Relaxed surfaces of LaPt2Si (Cmcm)

Miller indices refer to the conventional cell with roughly a = 4.2 Å, b = 18.1 Å, c = 4.2 Å. A slab's termination, or an adsorbate's site, needn't be the most stable one. Unless it was free, the lattice is the bulk crystal's, which may come from another functional.

A (131) slab with C added as an adsorbate (1 C, 6 La, 12 Pt and 6 Si atoms), relaxed in RPBE with the first 13 atoms held:
25
Lattice="5.9761 0 0 -1.5327 10.2907 0 0 0 22.5765" pbc="T T F"
Si 0.646 10.271 6.649
Pt 0.648 4.443 7.239
La 5.131 1.219 7.326
Pt 2.165 2.161 7.509
La 3.639 5.456 7.55
Pt -0.781 8.581 7.507
Pt 2.104 8.562 7.484
Si 0.642 6.666 8.061
Si 3.661 8.945 9.31
Pt 3.669 3.113 9.673
Pt 2.181 7.112 10.017
La 0.693 10.268 9.975
Pt -0.803 7.083 10.059
La 0.689 3.92 10.127
Pt 5.216 0.807 10.39
Si 3.693 5.225 10.765
Si 0.737 7.52 11.961
Pt 0.841 1.566 12.47
Pt 2.027 5.491 12.461
La 3.731 8.693 12.523
Pt -0.814 5.771 12.62
Pt 0.81 9.658 12.891
La 3.85 2.642 12.953
Si 0.949 3.651 13.609
C 5.259 4.319 13.952

A (131) slab with C added as an adsorbate (1 C, 6 La, 12 Pt and 6 Si atoms), relaxed in RPBE with the first 13 atoms held:
25
Lattice="5.9761 0 0 -1.5327 10.2907 0 0 0 22.5765" pbc="T T F"
Si 0.646 10.271 6.649
Pt 0.648 4.443 7.239
La 5.131 1.219 7.326
Pt 2.165 2.161 7.509
La 3.639 5.456 7.55
Pt -0.781 8.581 7.507
Pt 2.104 8.562 7.484
Si 0.642 6.666 8.061
Si 3.661 8.945 9.31
Pt 3.669 3.113 9.673
Pt 2.181 7.112 10.017
La 0.693 10.268 9.975
Pt -0.803 7.083 10.059
La 0.676 3.945 10.112
Pt 5.176 0.792 10.356
Si 3.662 5.231 10.767
Si 0.742 7.342 11.959
Pt 0.621 1.772 12.484
C 2.242 0.696 12.643
Pt -0.808 5.612 12.63
La 3.745 8.617 12.555
Pt 2.191 5.531 12.651
La 3.735 2.665 12.945
Pt 0.842 9.211 13.312
Si 0.668 3.902 13.439

A (131) slab (6 La, 12 Pt and 6 Si atoms), relaxed in RPBE with the first 13 atoms held:
24
Lattice="5.9761 0 0 -1.5327 10.2907 0 0 0 22.5765" pbc="T T F"
Si 0.646 10.271 6.649
Pt 0.648 4.443 7.239
La 5.131 1.219 7.326
Pt 2.165 2.161 7.509
La 3.639 5.456 7.55
Pt -0.781 8.581 7.507
Pt 2.104 8.562 7.484
Si 0.642 6.666 8.061
Si 3.661 8.945 9.31
Pt 3.669 3.113 9.673
Pt 2.181 7.112 10.017
La 0.693 10.268 9.975
Pt -0.803 7.083 10.059
La 0.684 3.929 10.101
Pt 5.213 0.792 10.402
Si 3.691 5.247 10.767
Si 0.737 7.525 12.023
La 3.716 8.738 12.529
Pt 0.745 1.74 12.571
Pt -0.738 5.638 12.594
Pt 2.16 5.614 12.569
La 3.751 2.685 12.752
Pt 0.724 9.749 12.837
Si 0.722 3.929 13.412

A (131) slab with CH3 added as an adsorbate (1 C, 3 H, 6 La, 12 Pt and 6 Si atoms), relaxed in RPBE with the first 13 atoms held:
28
Lattice="5.9761 0 0 -1.5327 10.2907 0 0 0 22.5765" pbc="T T F"
Si 0.646 10.271 6.649
Pt 0.648 4.443 7.239
La 5.131 1.219 7.326
Pt 2.165 2.161 7.509
La 3.639 5.456 7.55
Pt -0.781 8.581 7.507
Pt 2.104 8.562 7.484
Si 0.642 6.666 8.061
Si 3.661 8.945 9.31
Pt 3.669 3.113 9.673
Pt 2.181 7.112 10.017
La 0.693 10.268 9.975
Pt -0.803 7.083 10.059
La 0.695 3.942 10.161
Pt 5.178 0.798 10.396
Si 3.696 5.256 10.766
Si 0.726 7.525 12.019
La 3.702 8.716 12.5
Pt 0.777 1.812 12.577
Pt -0.713 5.621 12.596
Pt 2.14 5.608 12.574
La 3.749 2.668 12.692
Pt 0.686 9.768 12.804
Si 0.727 3.975 13.641
C 0.749 3.833 15.566
H -0.122 3.271 15.937
H 1.647 3.303 15.918
H 0.733 4.833 16.021

A (131) slab with CH3 added as an adsorbate (1 C, 3 H, 6 La, 12 Pt and 6 Si atoms), relaxed in RPBE with the first 13 atoms held:
28
Lattice="5.9761 0 0 -1.5327 10.2907 0 0 0 22.5765" pbc="T T F"
Si 0.646 10.271 6.649
Pt 0.648 4.443 7.239
La 5.131 1.219 7.326
Pt 2.165 2.161 7.509
La 3.639 5.456 7.55
Pt -0.781 8.581 7.507
Pt 2.104 8.562 7.484
Si 0.642 6.666 8.061
Si 3.661 8.945 9.31
Pt 3.669 3.113 9.673
Pt 2.181 7.112 10.017
La 0.693 10.268 9.975
Pt -0.803 7.083 10.059
La 0.682 3.925 10.108
Pt 5.226 0.785 10.381
Si 3.697 5.239 10.787
Si 0.727 7.644 12.007
Pt 0.713 1.823 12.478
Pt 2.151 5.689 12.547
La 3.791 8.784 12.539
Pt -0.706 5.684 12.574
La 3.749 2.669 12.824
Pt 0.95 9.791 13.034
Si 0.755 3.987 13.422
C 3.383 0.555 14.733
H 4.459 0.841 14.739
H 2.795 1.442 15.052
H 1.742 10.132 15.565
